Relaxed structures: TiMo2GaC2

In TiMo2GaC2, one Ga atom in 8 was replaced by Li, Zn or Cd. All runs used one cell of 48 atoms, in which the atoms and the lattice relaxed.

TiMo2GaC2 (P63/mmc), relaxed in PBEsol:
{"group": "P6_3/mmc", "cell": {"a": 2.977, "c": 18.454}, "sites": [["C", "4f", "1/3", "2/3", 0.0688], ["Ga", "2b", 0, 0, 0.25], ["Mo", "4f", "1/3", "2/3", 0.6344], ["Ti", "2a", 0, 0, 0]]}

TiMo2GaC2 (P63/mmc), relaxed in r2SCAN+D3(BJ)-ATM:
{"group": "P6_3/mmc", "cell": {"a": 2.989, "c": 18.516}, "sites": [["C", "4f", "1/3", "2/3", 0.5689], ["Ga", "2b", 0, 0, 0.25], ["Mo", "4f", "1/3", "2/3", 0.1347], ["Ti", "2a", 0, 0, 0]]}

TiMo2GaC2 (P63/mmc), relaxed in HSE06:
{"group": "P6_3/mmc", "cell": {"a": 2.974, "c": 18.536}, "sites": [["C", "4f", "1/3", "2/3", 0.0685], ["Ga", "2b", 0, 0, 0.25], ["Mo", "4f", "1/3", "2/3", 0.634], ["Ti", "2a", 0, 0, 0]]}

Li substituting for Ga in TiMo2GaC2 (P63/mmc), 1 in 8, relaxed in r2SCAN:
{"group": "P-6m2", "cell": {"a": 5.977, "c": 18.651}, "sites": [["C", "2h", "1/3", "2/3", 0.1818], ["C", "2i", "2/3", "1/3", 0.3193], ["C", "6n", 0.1666, 0.3331, 0.3193], ["C", "6n", 0.3337, 0.1669, 0.1817], ["Ga", "1b", 0, 0, 0.5], ["Ga", "3j", 0.0027, 0.5014, 0], ["Ga", "3k", 0.5, 0.0001, 0.5], ["Li", "1a", 0, 0, 0], ["Mo", "2h", "1/3", "2/3", 0.385], ["Mo", "2i", "2/3", "1/3", 0.1158], ["Mo", "6n", 0.1672, 0.3344, 0.117], ["Mo", "6n", 0.3332, 0.1666, 0.3849], ["Ti", "2g", 0, 0, 0.2503], ["Ti", "6n", 0.5001, 0.0001, 0.2505]]}

Li substituting for Ga in TiMo2GaC2 (P63/mmc), 1 in 8, relaxed in PBEsol:
{"group": "P-6m2", "cell": {"a": 5.942, "c": 18.531}, "sites": [["C", "2h", "1/3", "2/3", 0.1817], ["C", "2i", "2/3", "1/3", 0.3192], ["C", "6n", 0.1666, 0.3331, 0.3191], ["C", "6n", 0.3337, 0.1669, 0.1817], ["Ga", "1b", 0, 0, 0.5], ["Ga", "3j", 0.0024, 0.5012, 0], ["Ga", "3k", 0.5, 0.0001, 0.5], ["Li", "1a", 0, 0, 0], ["Mo", "2h", "1/3", "2/3", 0.3847], ["Mo", "2i", "2/3", "1/3", 0.1161], ["Mo", "6n", 0.1672, 0.3344, 0.1172], ["Mo", "6n", 0.3332, 0.1666, 0.3846], ["Ti", "2g", 0, 0, 0.2502], ["Ti", "6n", 0.5, 0.0001, 0.2504]]}

Li substituting for Ga in TiMo2GaC2 (P63/mmc), 1 in 8, relaxed in r2SCAN+D3(BJ)-ATM:
{"group": "P-6m2", "cell": {"a": 5.963, "c": 18.602}, "sites": [["C", "2h", "1/3", "2/3", 0.1817], ["C", "2i", "2/3", "1/3", 0.3192], ["C", "6n", 0.1666, 0.3332, 0.3192], ["C", "6n", 0.3337, 0.1669, 0.1817], ["Ga", "1b", 0, 0, 0.5], ["Ga", "3j", 0.0026, 0.5013, 0], ["Ga", "3k", 0.5, 0.0001, 0.5], ["Li", "1a", 0, 0, 0], ["Mo", "2h", "1/3", "2/3", 0.3851], ["Mo", "2i", "2/3", "1/3", 0.1156], ["Mo", "6n", 0.1671, 0.3343, 0.1167], ["Mo", "6n", 0.3332, 0.1666, 0.385], ["Ti", "2g", 0, 0, 0.2503], ["Ti", "6n", 0.5, 0.0001, 0.2504]]}

Li substituting for Ga in TiMo2GaC2 (P63/mmc), 1 in 8, relaxed in HSE06:
{"group": "P-6m2", "cell": {"a": 5.931, "c": 18.634}, "sites": [["C", "2h", "1/3", "2/3", 0.1821], ["C", "2i", "2/3", "1/3", 0.3189], ["C", "6n", 0.1666, 0.3332, 0.3189], ["C", "6n", 0.3335, 0.1667, 0.1821], ["Ga", "1b", 0, 0, 0.5], ["Ga", "3j", 0.0015, 0.5007, 0], ["Ga", "3k", 0.5001, 0.0002, 0.5], ["Li", "1a", 0, 0, 0], ["Mo", "2h", "1/3", "2/3", 0.3845], ["Mo", "2i", "2/3", "1/3", 0.1166], ["Mo", "6n", 0.167, 0.3341, 0.1174], ["Mo", "6n", 0.3332, 0.1666, 0.3843], ["Ti", "2g", 0, 0, 0.2505], ["Ti", "6n", 0.0001, 0.5, 0.2506]]}

Zn substituting for Ga in TiMo2GaC2 (P63/mmc), 1 in 8, relaxed in r2SCAN:
{"group": "P-6m2", "cell": {"a": 5.983, "c": 18.603}, "sites": [["C", "2h", "1/3", "2/3", 0.1816], ["C", "2i", "2/3", "1/3", 0.3191], ["C", "6n", 0.1666, 0.3333, 0.319], ["C", "6n", 0.3333, 0.1667, 0.1813], ["Ga", "1b", 0, 0, 0.5], ["Ga", "3j", 0.0006, 0.5003, 0], ["Ga", "3k", 0.5, 0.0001, 0.5], ["Mo", "2h", "1/3", "2/3", 0.3848], ["Mo", "2i", "2/3", "1/3", 0.1156], ["Mo", "6n", 0.167, 0.3341, 0.116], ["Mo", "6n", 0.3333, 0.1666, 0.3847], ["Ti", "2g", 0, 0, 0.2501], ["Ti", "6n", 0.0001, 0.5, 0.2501], ["Zn", "1a", 0, 0, 0]]}

Zn substituting for Ga in TiMo2GaC2 (P63/mmc), 1 in 8, relaxed in PBEsol:
{"group": "P-6m2", "cell": {"a": 5.947, "c": 18.494}, "sites": [["C", "2h", "1/3", "2/3", 0.1816], ["C", "2i", "2/3", "1/3", 0.3189], ["C", "6n", 0.1666, 0.3333, 0.3189], ["C", "6n", 0.3333, 0.1667, 0.1814], ["Ga", "1b", 0, 0, 0.5], ["Ga", "3j", 0.0006, 0.5003, 0], ["Ga", "3k", 0.5, 0.0001, 0.5], ["Mo", "2h", "1/3", "2/3", 0.3845], ["Mo", "2i", "2/3", "1/3", 0.1159], ["Mo", "6n", 0.167, 0.3339, 0.1162], ["Mo", "6n", 0.3333, 0.1666, 0.3845], ["Ti", "2g", 0, 0, 0.2501], ["Ti", "6n", 0.0001, 0.5, 0.2501], ["Zn", "1a", 0, 0, 0]]}

Zn substituting for Ga in TiMo2GaC2 (P63/mmc), 1 in 8, relaxed in r2SCAN+D3(BJ)-ATM:
{"group": "P-6m2", "cell": {"a": 5.97, "c": 18.56}, "sites": [["C", "2h", "1/3", "2/3", 0.1816], ["C", "2i", "2/3", "1/3", 0.319], ["C", "6n", 0.1666, 0.3333, 0.319], ["C", "6n", 0.3333, 0.1667, 0.1813], ["Ga", "1b", 0, 0, 0.5], ["Ga", "3j", 0.0006, 0.5003, 0], ["Ga", "3k", 0.5, 0.0001, 0.5], ["Mo", "2h", "1/3", "2/3", 0.3849], ["Mo", "2i", "2/3", "1/3", 0.1155], ["Mo", "6n", 0.167, 0.334, 0.1159], ["Mo", "6n", 0.3333, 0.1666, 0.3849], ["Ti", "2g", 0, 0, 0.2501], ["Ti", "6n", 0.0001, 0.5, 0.2501], ["Zn", "1a", 0, 0, 0]]}

Zn substituting for Ga in TiMo2GaC2 (P63/mmc), 1 in 8, relaxed in HSE06:
{"group": "P-6m2", "cell": {"a": 5.94, "c": 18.588}, "sites": [["C", "2h", "1/3", "2/3", 0.1821], ["C", "2i", "2/3", "1/3", 0.3187], ["C", "6n", 0.1666, 0.3333, 0.3187], ["C", "6n", 0.3333, 0.1666, 0.1818], ["Ga", "1b", 0, 0, 0.5], ["Ga", "3j", 0.0006, 0.5003, 0], ["Ga", "3k", 0.5, 0.0001, 0.5], ["Mo", "2h", "1/3", "2/3", 0.3843], ["Mo", "2i", "2/3", "1/3", 0.1163], ["Mo", "6n", 0.1671, 0.3341, 0.1167], ["Mo", "6n", 0.3333, 0.1666, 0.3842], ["Ti", "2g", 0, 0, 0.2502], ["Ti", "6n", 0.0001, 0.5, 0.2502], ["Zn", "1a", 0, 0, 0]]}

Cd substituting for Ga in TiMo2GaC2 (P63/mmc), 1 in 8, relaxed in r2SCAN:
{"group": "P-6m2", "cell": {"a": 5.99, "c": 18.728}, "sites": [["C", "2h", "1/3", "2/3", 0.1847], ["C", "2i", "2/3", "1/3", 0.3205], ["C", "6n", 0.1665, 0.333, 0.3204], ["C", "6n", 0.3339, 0.167, 0.1834], ["Cd", "1a", 0, 0, 0], ["Ga", "1b", 0, 0, 0.5], ["Ga", "3j", 0.0035, 0.5018, 0], ["Ga", "3k", 0.5, 0, 0.5], ["Mo", "2h", "1/3", "2/3", 0.3857], ["Mo", "2i", "2/3", "1/3", 0.1171], ["Mo", "6n", 0.1688, 0.3376, 0.1195], ["Mo", "6n", 0.3333, 0.1666, 0.3856], ["Ti", "2g", 0, 0, 0.2518], ["Ti", "6n", 0.5002, 0.0004, 0.252]]}

Cd substituting for Ga in TiMo2GaC2 (P63/mmc), 1 in 8, relaxed in PBEsol:
{"group": "P-6m2", "cell": {"a": 5.954, "c": 18.61}, "sites": [["C", "2h", "1/3", "2/3", 0.1846], ["C", "2i", "2/3", "1/3", 0.3204], ["C", "6n", 0.1665, 0.333, 0.3203], ["C", "6n", 0.334, 0.167, 0.1834], ["Cd", "1a", 0, 0, 0], ["Ga", "1b", 0, 0, 0.5], ["Ga", "3j", 0.0031, 0.5015, 0], ["Ga", "3k", 0.5, 0, 0.5], ["Mo", "2h", "1/3", "2/3", 0.3854], ["Mo", "2i", "2/3", "1/3", 0.1173], ["Mo", "6n", 0.1686, 0.3372, 0.1196], ["Mo", "6n", 0.3333, 0.1666, 0.3853], ["Ti", "2g", 0, 0, 0.2517], ["Ti", "6n", 0.5002, 0.0003, 0.2519]]}

Cd substituting for Ga in TiMo2GaC2 (P63/mmc), 1 in 8, relaxed in r2SCAN+D3(BJ)-ATM:
{"group": "P-6m2", "cell": {"a": 5.976, "c": 18.684}, "sites": [["C", "2h", "1/3", "2/3", 0.1847], ["C", "2i", "2/3", "1/3", 0.3205], ["C", "6n", 0.1665, 0.333, 0.3204], ["C", "6n", 0.334, 0.167, 0.1834], ["Cd", "1a", 0, 0, 0], ["Ga", "1b", 0, 0, 0.5], ["Ga", "3j", 0.0036, 0.5018, 0], ["Ga", "3k", 0.5, 0, 0.5], ["Mo", "2h", "1/3", "2/3", 0.3858], ["Mo", "2i", "2/3", "1/3", 0.1169], ["Mo", "6n", 0.1688, 0.3376, 0.1194], ["Mo", "6n", 0.3333, 0.1666, 0.3857], ["Ti", "2g", 0, 0, 0.2518], ["Ti", "6n", 0.5002, 0.0004, 0.252]]}

Cd substituting for Ga in TiMo2GaC2 (P63/mmc), 1 in 8, relaxed in HSE06:
{"group": "P-6m2", "cell": {"a": 5.945, "c": 18.711}, "sites": [["C", "2h", "1/3", "2/3", 0.185], ["C", "2i", "2/3", "1/3", 0.3201], ["C", "6n", 0.1665, 0.3331, 0.3201], ["C", "6n", 0.3339, 0.1669, 0.1838], ["Cd", "1a", 0, 0, 0], ["Ga", "1b", 0, 0, 0.5], ["Ga", "3j", 0.0027, 0.5014, 0], ["Ga", "3k", 0, 0.5, 0.5], ["Mo", "2h", "1/3", "2/3", 0.3851], ["Mo", "2i", "2/3", "1/3", 0.1178], ["Mo", "6n", 0.1685, 0.337, 0.12], ["Mo", "6n", 0.3333, 0.1666, 0.385], ["Ti", "2g", 0, 0, 0.2519], ["Ti", "6n", 0.5001, 0.0003, 0.252]]}
